Relaxed structures from a DFT study of these cases:
- Mo(CO)6 adsorbed on a full inhibitor layer of HCOOH (bound by HCOOH + OH* → CHO2* + H2O; 4.5 per nm²) on amorphous Al2O3 with 7.2 OH per nm²
- the reaction [CHO2]* + Mo(CO)6 → [CHO2]Mo(CO)5* + CO at a full inhibitor layer of HCOOH (bound by HCOOH + OH* → CHO2* + H2O; 4.5 per nm²) on amorphous Al2O3 with 7.2 OH per nm²
- the reaction Mo(CO)6 → Mo(CO)5* + CO at a full inhibitor layer of HCOOH (bound by HCOOH + OH* → CHO2* + H2O; 4.5 per nm²) on amorphous Al2O3 with 7.2 OH per nm²
- Mo(CO)6 adsorbed on a full inhibitor layer of HCOOH (bound by HCOOH + OH* → CHO2* + H2O; 4.5 per nm²), less one molecule per cell, on amorphous Al2O3 with 7.2 OH per nm²
- the reaction [CHO2]* + Mo(CO)6 → [CHO2]Mo(CO)5* + CO at a full inhibitor layer of HCOOH (bound by HCOOH + OH* → CHO2* + H2O; 4.5 per nm²), less one molecule per cell, on amorphous Al2O3 with 7.2 OH per nm²
- the reaction Mo(CO)6 → Mo(CO)5* + CO at a full inhibitor layer of HCOOH (bound by HCOOH + OH* → CHO2* + H2O; 4.5 per nm²), less one molecule per cell, on amorphous Al2O3 with 7.2 OH per nm²

They can include metastable forms and reference structures, such as a clean host or a free molecule. Learned potentials proposed many of the starting structures, and made any amorphous part.

A slab (Al36C11H14MoO72), relaxed in r2SCAN+rVV10 with the first 52 atoms held:
134
Lattice="10.3634 0 0 -0.0736 10.699 0 0 0 30" pbc="T T F"
H 0.559 4.656 6
H 9.607 0.713 6.199
H 5.632 10.403 6.731
O 0.467 5.129 6.829
O 9.748 10.666 6.761
H 9.216 6.821 7.071
O 5.081 10.394 7.52
H 5.85 3.325 7.611
H 1.074 0.032 7.696
O 8.667 6.339 7.703
O 9.895 2.857 7.856
O 7.309 9.059 7.923
O 7.394 1.112 8.008
O 5.21 2.731 8.013
O 2.407 3.369 8.13
Al 9.449 4.684 8.081
Al 1.776 5.05 8.104
O 2.843 6.349 8.106
Al 8.641 10.293 8.097
O 1.708 0.529 8.281
Al 1.059 2.227 8.485
Al 5.694 1.061 8.626
O 7.882 4.029 8.639
O 9.609 8.793 8.656
Al 8.473 2.212 8.85
Al 5.698 9.097 8.78
Al 8.071 7.672 8.858
O 3.776 9.044 9.201
Al 3.864 3.176 9.336
O 0.419 4.942 9.326
O 9.387 0.712 9.424
Al 3.141 7.388 9.432
O 4.031 1.361 9.509
O 6.329 7.542 9.528
Al 2.936 10.63 9.5
O 5.972 10.427 9.972
Al 6.879 4.149 10.114
O 0.801 2.328 10.245
O 5.134 4.168 10.174
Al 10.305 8.272 10.16
O 1.593 7.613 10.329
O 9.011 7.104 10.36
O 7.605 2.534 10.503
O 2.728 4.054 10.619
Al 0.226 0.58 10.739
O 4.096 6.629 10.674
Al 0.954 4.024 10.781
O 1.936 10.629 10.955
O 7.274 5.504 11.122
Al 5.875 6.843 11.183
O 9.971 9.604 11.252
Al 4.009 4.947 11.604
Al 5.91 10.106 11.635
Al 8.881 5.939 11.709
O 10.06 4.566 11.94
Al 8.046 1.81 12.11
Al 2.006 7.285 12.066
O 6.406 8.432 12.187
O 9.758 1.274 12.284
O 4.401 10.509 12.477
O 6.884 0.55 12.588
O 2.499 5.669 12.571
O 5.234 5.979 12.625
O 0.293 7.458 12.643
Al 2.553 10.411 12.675
O 4.484 3.592 12.777
Al 10.094 9.166 12.897
O 2.756 8.541 13.047
O 2.325 1.442 13.241
O 7.614 3.146 13.153
O 8.633 5.963 13.526
O 0.893 10.22 13.559
Al 6.004 3.338 13.744
Al 3.513 2.538 13.782
Al 9.693 4.359 13.784
Al 0.451 1.196 13.9
Al 7.111 8.457 13.863
Al 5.382 0.212 13.998
O 8.856 8.611 13.992
Al 2.282 5.42 14.299
Al 5.153 6.154 14.329
O 5.085 1.891 14.444
O 0.223 2.91 14.353
Al 10.021 7.053 14.378
O 0.577 5.514 14.501
H 1.617 3.362 14.775
O 2.591 3.725 14.781
O 6.541 7.11 14.816
O 6.601 9.916 14.765
O 5.99 4.679 14.908
O 3.515 6.599 14.904
Al 2.821 8.378 14.898
O 3.867 9.984 14.886
O 9.129 1.007 15.096
Al 7.578 5.559 15.208
O 1.043 8.008 15.166
O 8.707 4.189 15.32
O 1.425 0.915 15.758
Al 9.373 2.644 15.838
H 3.793 10.279 15.804
Al 7.899 10.599 15.777
O 9.05 6.789 15.948
H 0.869 8.094 16.148
C 1.222 1.507 16.835
O 3.045 8.625 16.758
O 6.876 0.846 16.892
O 8.446 9.348 16.922
O 0.391 2.451 17.027
C 8.574 6.556 17.11
O 4.196 2.408 17.19
O 7.55 5.854 17.167
O 8.153 2.636 17.28
O 0.789 5.311 17.505
C 7.212 1.875 17.554
H 1.81 1.21 17.713
O 1.065 8.245 17.746
C 2.263 8.539 17.77
C 3.92 3.25 17.914
O 5.109 6.971 17.93
H 9.081 6.95 17.988
C 8.998 9.744 18.044
C 1.717 5.093 18.131
O 9.425 0.182 18.28
H 6.605 2.11 18.434
C 4.484 6.13 18.376
H 2.748 8.758 18.737
H 9.109 8.94 18.787
Mo 3.357 4.659 19.281
C 2.255 3.2 20.218
C 4.986 4.19 20.444
O 1.652 2.38 20.732
C 2.722 6.049 20.659
O 5.893 3.912 21.078
O 2.357 6.826 21.411

A slab (Al36C11H14MoO72), relaxed in r2SCAN+rVV10 with the first 52 atoms held:
134
Lattice="10.3634 0 0 -0.0736 10.699 0 0 0 30" pbc="T T F"
H 0.559 4.656 6
H 9.607 0.713 6.199
H 5.632 10.403 6.731
O 0.467 5.129 6.829
O 9.748 10.666 6.761
H 9.216 6.821 7.071
O 5.081 10.394 7.52
H 5.85 3.325 7.611
H 1.074 0.032 7.696
O 8.667 6.339 7.703
O 9.895 2.857 7.856
O 7.309 9.059 7.923
O 7.394 1.112 8.008
O 5.21 2.731 8.013
O 2.407 3.369 8.13
Al 9.449 4.684 8.081
Al 1.776 5.05 8.104
O 2.843 6.349 8.106
Al 8.641 10.293 8.097
O 1.708 0.529 8.281
Al 1.059 2.227 8.485
Al 5.694 1.061 8.626
O 7.882 4.029 8.639
O 9.609 8.793 8.656
Al 8.473 2.212 8.85
Al 5.698 9.097 8.78
Al 8.071 7.672 8.858
O 3.776 9.044 9.201
Al 3.864 3.176 9.336
O 0.419 4.942 9.326
O 9.387 0.712 9.424
Al 3.141 7.388 9.432
O 4.031 1.361 9.509
O 6.329 7.542 9.528
Al 2.936 10.63 9.5
O 5.972 10.427 9.972
Al 6.879 4.149 10.114
O 0.801 2.328 10.245
O 5.134 4.168 10.174
Al 10.305 8.272 10.16
O 1.593 7.613 10.329
O 9.011 7.104 10.36
O 7.605 2.534 10.503
O 2.728 4.054 10.619
Al 0.226 0.58 10.739
O 4.096 6.629 10.674
Al 0.954 4.024 10.781
O 1.936 10.629 10.955
O 7.274 5.504 11.122
Al 5.875 6.843 11.183
O 9.971 9.604 11.252
Al 4.009 4.947 11.604
Al 5.909 10.106 11.635
Al 8.881 5.94 11.709
O 10.059 4.566 11.939
Al 8.046 1.81 12.11
Al 2.006 7.286 12.066
O 6.406 8.433 12.188
O 9.758 1.274 12.284
O 4.4 10.509 12.479
O 6.883 0.55 12.588
O 2.5 5.67 12.571
O 5.234 5.979 12.625
O 0.293 7.458 12.643
Al 2.552 10.411 12.673
O 4.485 3.591 12.777
Al 10.095 9.166 12.897
O 2.756 8.542 13.047
O 2.326 1.442 13.241
O 7.615 3.146 13.153
O 8.633 5.963 13.526
O 0.894 10.22 13.559
Al 6.005 3.337 13.744
Al 3.514 2.537 13.782
Al 9.693 4.359 13.783
Al 0.453 1.197 13.901
Al 7.112 8.458 13.864
Al 5.385 0.211 13.998
O 8.858 8.61 13.992
Al 2.282 5.419 14.299
Al 5.153 6.154 14.328
O 5.086 1.891 14.445
O 0.224 2.91 14.351
Al 10.022 7.053 14.379
O 0.577 5.514 14.5
H 1.617 3.363 14.773
O 2.592 3.725 14.78
O 6.541 7.11 14.816
O 6.607 9.918 14.766
O 5.991 4.679 14.907
O 3.517 6.598 14.904
Al 2.823 8.377 14.898
O 3.881 9.974 14.891
O 9.133 1.008 15.098
Al 7.578 5.559 15.206
O 1.044 8.008 15.166
O 8.708 4.189 15.32
O 1.431 0.923 15.757
Al 9.377 2.646 15.84
H 3.826 10.254 15.815
Al 7.903 10.601 15.779
O 9.051 6.788 15.949
H 0.868 8.1 16.147
C 1.235 1.522 16.832
O 3.045 8.621 16.759
O 6.88 0.849 16.893
O 8.448 9.349 16.925
O 0.399 2.461 17.025
C 8.571 6.555 17.11
O 4.223 2.475 17.187
O 7.546 5.855 17.164
O 8.159 2.636 17.283
O 0.828 5.333 17.491
C 7.218 1.876 17.557
H 1.835 1.236 17.706
O 1.06 8.263 17.744
C 2.259 8.549 17.77
C 3.96 3.318 17.914
H 9.078 6.948 17.99
O 5.155 7.067 18.019
C 9 9.747 18.046
C 1.753 5.13 18.126
O 9.428 0.185 18.279
H 6.613 2.109 18.439
C 4.523 6.211 18.425
H 2.743 8.773 18.736
H 9.109 8.945 18.791
Mo 3.39 4.717 19.288
C 2.301 3.242 20.213
C 5.015 4.243 20.454
O 1.709 2.413 20.724
C 2.716 6.082 20.673
O 5.925 3.968 21.086
O 2.317 6.84 21.427

A slab (Al36C11H14MoO72), relaxed in r2SCAN+rVV10 with the first 52 atoms held:
134
Lattice="10.3634 0 0 -0.0736 10.699 0 0 0 30" pbc="T T F"
H 0.559 4.656 6
H 9.607 0.713 6.199
H 5.632 10.403 6.731
O 0.467 5.129 6.829
O 9.748 10.666 6.761
H 9.216 6.821 7.071
O 5.081 10.394 7.52
H 5.85 3.325 7.611
H 1.074 0.032 7.696
O 8.667 6.339 7.703
O 9.895 2.857 7.856
O 7.309 9.059 7.923
O 7.394 1.112 8.008
O 5.21 2.731 8.013
O 2.407 3.369 8.13
Al 9.449 4.684 8.081
Al 1.776 5.05 8.104
O 2.843 6.349 8.106
Al 8.641 10.293 8.097
O 1.708 0.529 8.281
Al 1.059 2.227 8.485
Al 5.694 1.061 8.626
O 7.882 4.029 8.639
O 9.609 8.793 8.656
Al 8.473 2.212 8.85
Al 5.698 9.097 8.78
Al 8.071 7.672 8.858
O 3.776 9.044 9.201
Al 3.864 3.176 9.336
O 0.419 4.942 9.326
O 9.387 0.712 9.424
Al 3.141 7.388 9.432
O 4.031 1.361 9.509
O 6.329 7.542 9.528
Al 2.936 10.63 9.5
O 5.972 10.427 9.972
Al 6.879 4.149 10.114
O 0.801 2.328 10.245
O 5.134 4.168 10.174
Al 10.305 8.272 10.16
O 1.593 7.613 10.329
O 9.011 7.104 10.36
O 7.605 2.534 10.503
O 2.728 4.054 10.619
Al 0.226 0.58 10.739
O 4.096 6.629 10.674
Al 0.954 4.024 10.781
O 1.936 10.629 10.955
O 7.274 5.504 11.122
Al 5.875 6.843 11.183
O 9.971 9.604 11.252
Al 4.009 4.947 11.604
Al 5.91 10.105 11.635
Al 8.881 5.94 11.709
O 10.059 4.566 11.939
Al 8.047 1.81 12.11
Al 2.005 7.285 12.065
O 6.407 8.432 12.188
O 9.758 1.274 12.284
O 4.401 10.508 12.478
O 6.885 0.55 12.587
O 2.499 5.669 12.57
O 5.234 5.979 12.624
O 0.292 7.457 12.643
Al 2.553 10.411 12.674
O 4.485 3.591 12.776
Al 10.095 9.166 12.898
O 2.756 8.541 13.046
O 2.326 1.442 13.239
O 7.616 3.146 13.153
O 8.632 5.963 13.527
O 0.894 10.22 13.56
Al 6.005 3.337 13.743
Al 3.514 2.537 13.78
Al 9.692 4.359 13.783
Al 0.452 1.197 13.901
Al 7.112 8.458 13.865
Al 5.384 0.211 13.998
O 8.858 8.61 13.993
Al 2.282 5.418 14.299
Al 5.153 6.153 14.327
O 5.085 1.89 14.443
O 0.225 2.911 14.35
Al 10.022 7.053 14.38
O 0.577 5.514 14.501
H 1.616 3.362 14.769
O 2.591 3.724 14.777
O 6.54 7.11 14.816
O 6.606 9.918 14.766
O 5.991 4.678 14.906
O 3.516 6.597 14.903
Al 2.822 8.375 14.897
O 3.875 9.976 14.889
O 9.136 1.007 15.098
Al 7.578 5.559 15.206
O 1.043 8.01 15.165
O 8.708 4.189 15.321
O 1.437 0.93 15.759
Al 9.379 2.646 15.84
H 3.811 10.263 15.811
Al 7.905 10.601 15.779
O 9.051 6.788 15.951
H 0.864 8.118 16.145
C 1.245 1.535 16.83
O 3.048 8.614 16.758
O 6.883 0.85 16.892
O 8.449 9.35 16.925
O 0.403 2.469 17.024
C 8.57 6.554 17.111
O 4.25 2.506 17.166
O 7.545 5.853 17.164
O 8.163 2.636 17.285
O 0.852 5.357 17.507
C 7.223 1.874 17.56
H 1.854 1.261 17.702
O 1.053 8.295 17.737
C 2.258 8.554 17.767
C 3.984 3.347 17.894
H 9.076 6.946 17.992
O 5.182 7.112 18.024
C 8.998 9.751 18.047
C 1.783 5.157 18.135
O 9.427 0.189 18.279
H 6.624 2.102 18.446
C 4.552 6.252 18.424
H 2.744 8.762 18.735
H 9.105 8.95 18.794
Mo 3.434 4.741 19.28
C 2.357 3.27 20.224
C 5.086 4.255 20.402
O 1.772 2.443 20.747
C 2.793 6.087 20.699
O 6.011 3.967 21.004
O 2.423 6.836 21.476

A slab (Al36C11H14MoO72), relaxed in r2SCAN+rVV10 with the first 52 atoms held:
134
Lattice="10.3634 0 0 -0.0736 10.699 0 0 0 30" pbc="T T F"
H 0.559 4.656 6
H 9.607 0.713 6.199
H 5.632 10.403 6.731
O 0.467 5.129 6.829
O 9.748 10.666 6.761
H 9.216 6.821 7.071
O 5.081 10.394 7.52
H 5.85 3.325 7.611
H 1.074 0.032 7.696
O 8.667 6.339 7.703
O 9.895 2.857 7.856
O 7.309 9.059 7.923
O 7.394 1.112 8.008
O 5.21 2.731 8.013
O 2.407 3.369 8.13
Al 9.449 4.684 8.081
Al 1.776 5.05 8.104
O 2.843 6.349 8.106
Al 8.641 10.293 8.097
O 1.708 0.529 8.281
Al 1.059 2.227 8.485
Al 5.694 1.061 8.626
O 7.882 4.029 8.639
O 9.609 8.793 8.656
Al 8.473 2.212 8.85
Al 5.698 9.097 8.78
Al 8.071 7.672 8.858
O 3.776 9.044 9.201
Al 3.864 3.176 9.336
O 0.419 4.942 9.326
O 9.387 0.712 9.424
Al 3.141 7.388 9.432
O 4.031 1.361 9.509
O 6.329 7.542 9.528
Al 2.936 10.63 9.5
O 5.972 10.427 9.972
Al 6.879 4.149 10.114
O 0.801 2.328 10.245
O 5.134 4.168 10.174
Al 10.305 8.272 10.16
O 1.593 7.613 10.329
O 9.011 7.104 10.36
O 7.605 2.534 10.503
O 2.728 4.054 10.619
Al 0.226 0.58 10.739
O 4.096 6.629 10.674
Al 0.954 4.024 10.781
O 1.936 10.629 10.955
O 7.274 5.504 11.122
Al 5.875 6.843 11.183
O 9.971 9.604 11.252
Al 4.009 4.947 11.604
Al 6.008 10.086 11.635
Al 8.878 5.936 11.7
O 10.031 4.543 11.909
Al 8.088 1.792 12.094
Al 1.982 7.316 12.104
O 6.424 8.402 12.177
O 9.795 1.194 12.31
O 4.478 10.486 12.444
Al 2.692 10.446 12.542
O 6.977 0.522 12.571
O 2.515 5.727 12.619
O 5.216 5.981 12.639
O 0.25 7.461 12.637
O 4.491 3.552 12.72
Al 10.029 9.162 12.913
O 2.642 8.671 13.048
O 7.661 3.133 13.128
O 2.31 1.362 13.174
O 8.583 5.934 13.499
Al 3.487 2.51 13.713
Al 6.017 3.296 13.69
Al 9.592 4.296 13.749
O 0.829 10.121 13.835
Al 7.053 8.386 13.887
Al 5.323 0.181 14.031
Al 0.411 1.17 13.959
O 8.798 8.575 13.988
O 0.128 2.868 14.307
Al 9.947 6.962 14.349
O 5.068 1.874 14.387
Al 2.232 5.397 14.354
Al 5.099 6.062 14.368
O 0.504 5.429 14.452
H 1.513 3.301 14.619
O 2.491 3.646 14.638
O 6.523 9.868 14.74
O 6.488 7.048 14.843
Al 2.117 9.136 14.821
O 6.011 4.6 14.86
O 3.717 10.163 14.881
O 9.109 0.946 15.127
Al 7.533 5.51 15.228
O 3.547 6.24 15.155
O 0.983 7.808 15.17
O 8.658 4.149 15.312
O 1.497 1.162 15.657
H 3.613 10.562 15.761
Al 7.814 10.572 15.773
Al 9.297 2.613 15.85
O 8.99 6.743 15.935
H 0.772 7.844 16.166
O 2.157 9.552 16.643
C 1.32 1.761 16.742
O 6.764 0.87 16.792
O 8.213 9.29 16.924
O 0.333 2.496 17.017
C 4.199 3.948 17.129
C 8.537 6.49 17.107
O 4.454 2.826 17.169
O 7.541 5.745 17.159
O 8.092 2.589 17.282
H 2.084 1.653 17.521
C 7.125 1.847 17.523
C 1.608 5.332 17.643
Mo 3.564 5.847 17.552
O 0.504 8.373 17.567
C 1.283 9.328 17.563
C 5.255 6.987 17.832
O 0.493 5.186 17.88
H 9.022 6.908 17.984
C 8.622 9.675 18.11
O 5.969 7.807 18.193
O 9.134 0.085 18.353
H 6.529 2.048 18.415
H 1.267 10.047 18.391
C 2.989 7.42 18.667
H 8.514 8.905 18.886
C 3.762 5.124 19.348
O 2.798 8.17 19.519
O 7.048 4.124 19.972
C 7.669 5.063 20.02
O 3.89 4.66 20.395

A slab (Al36C10H14MoO71), relaxed in r2SCAN+rVV10 with the first 52 atoms held:
132
Lattice="10.3634 0 0 -0.0736 10.699 0 0 0 30" pbc="T T F"
H 0.559 4.656 6
H 9.607 0.713 6.199
H 5.632 10.403 6.731
O 0.467 5.129 6.829
O 9.748 10.666 6.761
H 9.216 6.821 7.071
O 5.081 10.394 7.52
H 5.85 3.325 7.611
H 1.074 0.032 7.696
O 8.667 6.339 7.703
O 9.895 2.857 7.856
O 7.309 9.059 7.923
O 7.394 1.112 8.008
O 5.21 2.731 8.013
O 2.407 3.369 8.13
Al 9.449 4.684 8.081
Al 1.776 5.05 8.104
O 2.843 6.349 8.106
Al 8.641 10.293 8.097
O 1.708 0.529 8.281
Al 1.059 2.227 8.485
Al 5.694 1.061 8.626
O 7.882 4.029 8.639
O 9.609 8.793 8.656
Al 8.473 2.212 8.85
Al 5.698 9.097 8.78
Al 8.071 7.672 8.858
O 3.776 9.044 9.201
Al 3.864 3.176 9.336
O 0.419 4.942 9.326
O 9.387 0.712 9.424
Al 3.141 7.388 9.432
O 4.031 1.361 9.509
O 6.329 7.542 9.528
Al 2.936 10.63 9.5
O 5.972 10.427 9.972
Al 6.879 4.149 10.114
O 0.801 2.328 10.245
O 5.134 4.168 10.174
Al 10.305 8.272 10.16
O 1.593 7.613 10.329
O 9.011 7.104 10.36
O 7.605 2.534 10.503
O 2.728 4.054 10.619
Al 0.226 0.58 10.739
O 4.096 6.629 10.674
Al 0.954 4.024 10.781
O 1.936 10.629 10.955
O 7.274 5.504 11.122
Al 5.875 6.843 11.183
O 9.971 9.604 11.252
Al 4.009 4.947 11.604
Al 6.008 10.086 11.635
Al 8.878 5.936 11.7
O 10.031 4.543 11.909
Al 8.088 1.792 12.094
Al 1.981 7.316 12.104
O 6.424 8.402 12.178
O 9.795 1.194 12.31
O 4.478 10.486 12.443
Al 2.692 10.446 12.543
O 6.976 0.523 12.571
O 2.513 5.726 12.617
O 5.216 5.982 12.64
O 0.25 7.461 12.638
O 4.492 3.553 12.721
Al 10.028 9.162 12.913
O 2.642 8.669 13.048
O 7.663 3.134 13.129
O 2.31 1.363 13.173
O 8.582 5.935 13.499
Al 3.488 2.51 13.711
Al 6.019 3.297 13.69
Al 9.588 4.297 13.749
O 0.83 10.121 13.832
Al 7.053 8.385 13.888
Al 5.324 0.181 14.029
Al 0.411 1.17 13.958
O 8.797 8.576 13.989
O 0.128 2.868 14.307
O 5.07 1.874 14.385
Al 2.23 5.395 14.351
Al 5.098 6.061 14.369
Al 9.945 6.962 14.35
O 0.503 5.43 14.452
H 1.512 3.3 14.617
O 2.49 3.645 14.635
O 6.523 9.868 14.741
O 6.487 7.048 14.847
Al 2.118 9.135 14.821
O 6.011 4.6 14.862
O 3.716 10.166 14.878
O 9.108 0.948 15.124
Al 7.532 5.51 15.24
O 3.544 6.242 15.151
O 0.979 7.811 15.172
O 8.657 4.149 15.314
O 1.494 1.156 15.657
Al 9.298 2.613 15.849
H 3.61 10.566 15.756
Al 7.815 10.572 15.77
O 8.985 6.74 15.936
H 0.77 7.846 16.167
O 2.168 9.545 16.645
C 1.319 1.756 16.742
O 6.765 0.867 16.796
O 8.227 9.295 16.921
O 0.335 2.495 17.016
O 4.445 2.821 17.15
C 4.196 3.944 17.107
C 8.54 6.489 17.114
O 7.546 5.746 17.177
O 8.093 2.588 17.279
H 2.082 1.646 17.522
C 7.126 1.848 17.521
Mo 3.569 5.843 17.543
C 1.617 5.325 17.644
O 0.515 8.37 17.573
C 1.301 9.319 17.571
C 5.249 7.009 17.793
O 0.501 5.185 17.878
H 9.036 6.914 17.981
O 5.954 7.844 18.134
C 8.637 9.683 18.106
O 9.15 0.092 18.346
H 6.526 2.054 18.41
H 1.298 10.031 18.405
C 2.988 7.395 18.682
H 8.53 8.915 18.883
C 3.813 5.103 19.325
O 2.789 8.131 19.544
O 3.98 4.62 20.358

A slab (Al36C5H14O66), relaxed in r2SCAN+rVV10 with the first 52 atoms held:
121
Lattice="10.3634 0 0 -0.0736 10.699 0 0 0 27.5" pbc="T T F"
H 0.559 4.656 6
H 9.607 0.713 6.199
H 5.632 10.403 6.731
O 0.467 5.129 6.829
O 9.748 10.666 6.761
H 9.216 6.821 7.071
O 5.081 10.394 7.52
H 5.85 3.325 7.611
H 1.074 0.032 7.696
O 8.667 6.339 7.703
O 9.895 2.857 7.856
O 7.309 9.059 7.923
O 7.394 1.112 8.008
O 5.21 2.731 8.013
O 2.407 3.369 8.13
Al 9.449 4.684 8.081
Al 1.776 5.05 8.104
O 2.843 6.349 8.106
Al 8.641 10.293 8.097
O 1.708 0.529 8.281
Al 1.059 2.227 8.485
Al 5.694 1.061 8.626
O 7.882 4.029 8.639
O 9.609 8.793 8.656
Al 8.473 2.212 8.85
Al 5.698 9.097 8.78
Al 8.071 7.672 8.858
O 3.776 9.044 9.201
Al 3.864 3.176 9.336
O 0.419 4.942 9.326
O 9.387 0.712 9.424
Al 3.141 7.388 9.432
O 4.031 1.361 9.509
O 6.329 7.542 9.528
Al 2.936 10.63 9.5
O 5.972 10.427 9.972
Al 6.879 4.149 10.114
O 0.801 2.328 10.245
O 5.134 4.168 10.174
Al 10.305 8.272 10.16
O 1.593 7.613 10.329
O 9.011 7.104 10.36
O 7.605 2.534 10.503
O 2.728 4.054 10.619
Al 0.226 0.58 10.739
O 4.096 6.629 10.674
Al 0.954 4.024 10.781
O 1.936 10.629 10.955
O 7.274 5.504 11.122
Al 5.875 6.843 11.183
O 9.971 9.604 11.252
Al 4.009 4.947 11.604
Al 8.879 5.932 11.702
Al 5.935 10.137 11.667
O 10.054 4.555 11.94
Al 8.073 1.803 12.08
Al 2.003 7.225 12.085
O 9.803 1.331 12.247
O 6.36 8.414 12.174
O 7.089 0.446 12.525
O 5.285 5.908 12.571
O 0.268 7.452 12.642
O 4.421 10.498 12.58
O 4.517 3.537 12.737
O 2.507 5.639 12.672
Al 2.532 10.391 12.662
Al 10.091 9.163 12.897
O 2.711 8.555 13.025
O 2.321 1.439 13.228
O 7.618 3.088 13.175
O 8.631 5.944 13.533
O 0.866 10.251 13.566
Al 3.497 2.565 13.748
Al 6.003 3.28 13.732
Al 0.447 1.24 13.781
Al 9.739 4.369 13.786
Al 7.082 8.456 13.815
O 8.82 8.644 13.98
Al 5.134 0.127 14.215
Al 5.222 6.128 14.25
O 0.268 2.911 14.364
Al 9.997 7.047 14.367
O 5.023 1.861 14.486
O 0.565 5.534 14.491
Al 2.305 5.486 14.563
O 3.657 6.708 14.705
H 1.675 3.379 14.787
O 2.638 3.726 14.797
O 6.588 7.087 14.775
O 6.481 9.88 14.756
O 6.014 4.646 14.875
Al 2.816 8.322 14.876
O 9.187 1.011 15.058
O 0.994 8.082 15.132
O 3.601 10.016 15.056
Al 7.595 5.524 15.177
O 8.739 4.166 15.338
H 3.013 10.612 15.583
Al 7.859 10.641 15.605
Al 9.452 2.631 15.822
O 1.685 0.998 15.876
O 9.064 6.803 15.979
H 0.737 8.329 16.048
O 2.232 5.854 16.564
O 6.816 0.934 16.68
O 2.952 7.995 16.756
O 8.587 9.541 16.783
C 1.463 1.698 16.88
O 0.447 2.446 17.051
O 7.478 5.887 17.118
C 8.494 6.606 17.101
C 2.616 6.856 17.211
O 8.237 2.537 17.297
C 7.153 1.934 17.383
C 9.625 9.754 17.536
O 0.21 8.995 17.635
H 2.182 1.69 17.712
H 8.913 7.062 17.999
H 6.424 2.279 18.125
H 9.594 10.684 18.135
H 2.666 6.755 18.304

A slab (Al36C11H14MoO72), relaxed in r2SCAN+rVV10 with the first 52 atoms held:
134
Lattice="10.3634 0 0 -0.0736 10.699 0 0 0 30" pbc="T T F"
H 0.559 4.656 6
H 9.607 0.713 6.199
H 5.632 10.403 6.731
O 0.467 5.129 6.829
O 9.748 10.666 6.761
H 9.216 6.821 7.071
O 5.081 10.394 7.52
H 5.85 3.325 7.611
H 1.074 0.032 7.696
O 8.667 6.339 7.703
O 9.895 2.857 7.856
O 7.309 9.059 7.923
O 7.394 1.112 8.008
O 5.21 2.731 8.013
O 2.407 3.369 8.13
Al 9.449 4.684 8.081
Al 1.776 5.05 8.104
O 2.843 6.349 8.106
Al 8.641 10.293 8.097
O 1.708 0.529 8.281
Al 1.059 2.227 8.485
Al 5.694 1.061 8.626
O 7.882 4.029 8.639
O 9.609 8.793 8.656
Al 8.473 2.212 8.85
Al 5.698 9.097 8.78
Al 8.071 7.672 8.858
O 3.776 9.044 9.201
Al 3.864 3.176 9.336
O 0.419 4.942 9.326
O 9.387 0.712 9.424
Al 3.141 7.388 9.432
O 4.031 1.361 9.509
O 6.329 7.542 9.528
Al 2.936 10.63 9.5
O 5.972 10.427 9.972
Al 6.879 4.149 10.114
O 0.801 2.328 10.245
O 5.134 4.168 10.174
Al 10.305 8.272 10.16
O 1.593 7.613 10.329
O 9.011 7.104 10.36
O 7.605 2.534 10.503
O 2.728 4.054 10.619
Al 0.226 0.58 10.739
O 4.096 6.629 10.674
Al 0.954 4.024 10.781
O 1.936 10.629 10.955
O 7.274 5.504 11.122
Al 5.875 6.843 11.183
O 9.971 9.604 11.252
Al 4.009 4.947 11.604
Al 5.933 10.111 11.633
Al 8.879 5.942 11.721
O 10.07 4.575 11.963
Al 8.041 1.818 12.11
Al 1.992 7.267 12.062
O 6.409 8.425 12.168
O 9.76 1.301 12.269
O 4.412 10.507 12.44
O 6.915 0.537 12.594
O 2.478 5.651 12.575
O 5.237 5.97 12.614
O 0.286 7.461 12.676
Al 2.566 10.407 12.704
O 4.479 3.592 12.763
Al 10.092 9.172 12.901
O 2.749 8.52 13.026
O 2.292 1.484 13.18
O 7.595 3.141 13.159
O 8.639 5.97 13.553
O 0.88 10.242 13.558
Al 5.985 3.331 13.738
Al 0.455 1.234 13.834
Al 3.484 2.56 13.754
Al 9.713 4.388 13.819
Al 7.093 8.449 13.836
Al 5.292 0.213 14.001
O 8.835 8.637 13.996
Al 2.284 5.428 14.318
Al 5.149 6.145 14.314
O 5.041 1.896 14.441
O 0.222 2.921 14.389
Al 10.016 7.083 14.431
O 0.582 5.548 14.56
O 6.499 9.879 14.749
O 3.596 10.154 14.73
H 1.629 3.372 14.806
O 2.595 3.734 14.785
O 6.535 7.106 14.792
O 5.981 4.671 14.895
O 3.522 6.612 14.852
Al 2.821 8.375 14.873
O 9.095 1.018 15.048
Al 7.559 5.548 15.203
O 1.04 8.073 15.213
O 8.702 4.191 15.344
H 3.182 10.662 15.453
O 1.554 0.968 15.717
Al 7.824 10.632 15.682
Al 9.354 2.625 15.838
O 9.041 6.829 16.011
H 0.77 8.396 16.11
O 3.264 8.656 16.65
O 6.752 0.866 16.754
C 1.292 1.478 16.824
O 8.603 9.555 16.835
O 0.311 2.247 17.067
O 7.409 5.941 17.106
C 8.434 6.647 17.12
O 8.098 2.564 17.259
C 7.053 1.906 17.416
O 2.633 6.765 17.641
O 0.283 9.089 17.6
H 1.947 1.257 17.675
C 3.125 7.898 17.666
C 9.588 9.692 17.672
O 3.953 3.051 17.845
H 8.819 7.101 18.033
H 6.338 2.235 18.174
O 9.916 4.665 18.181
C 3.407 3.922 18.365
H 9.403 10.384 18.512
C 0.613 4.865 18.576
H 3.486 8.323 18.615
Mo 2.398 5.371 19.38
O 7.005 4.056 19.975
C 7.604 5.005 20.083
C 4.086 6.025 20.343
C 1.341 6.773 20.439
C 2.115 4.074 20.833
O 4.979 6.398 20.956
O 0.726 7.523 21.046
O 1.948 3.3 21.672
